Relaxed point defects in AgPt3Sn4 (P63/mmc)

Each is one defect in a periodic cell, named by the atoms that it adds and removes. Nearby atoms may have rearranged, and its site needn't be the most stable one. Unless it was free, the lattice is the bulk crystal's, which may come from another functional.

One interstitial H atom (Ag4HPt12Sn16), relaxed in r2SCAN with the lattice free:
33
Lattice="4.1846 7.248 0 4.2591 -7.291 -0.0427 0.0548 -0.0316 -10.9909" pbc="T T T"
Sn 4.26 -4.76 -9.654
Sn 2.259 -1.279 -9.661
Sn 6.308 -1.32 -9.714
Sn 4.257 2.399 -9.661
Pt 4.363 -0.072 -8.311
Ag 8.457 -0.072 -8.308
Pt 2.148 3.611 -8.278
Pt 6.338 3.602 -8.27
Sn 2.287 1.166 -7.09
Sn 4.275 -2.453 -6.924
Sn 6.287 1.236 -6.884
Sn 4.224 4.697 -6.875
Ag 4.274 -7.285 -5.559
H 5.509 -5.146 -5.559
Pt 6.35 -3.69 -5.559
Pt 4.223 0.005 -5.555
Pt 2.169 -3.641 -5.52
Sn 6.232 -1.294 -4.201
Sn 2.203 -1.238 -4.192
Sn 4.199 2.423 -4.152
Sn 4.142 -4.737 -3.985
Pt 6.329 -3.635 -2.798
Ag 8.429 -0.055 -2.811
Pt 4.227 -0.011 -2.806
Pt 6.217 3.689 -2.765
Sn 4.225 -2.414 -1.415
Sn 2.209 1.256 -1.422
Sn 6.223 1.264 -1.415
Sn 4.163 4.75 -1.362
Ag 4.261 -7.243 -0.064
Pt 6.322 -3.674 -0.064
Pt 2.125 -3.613 -0.035
Pt 4.214 0.012 -0.05
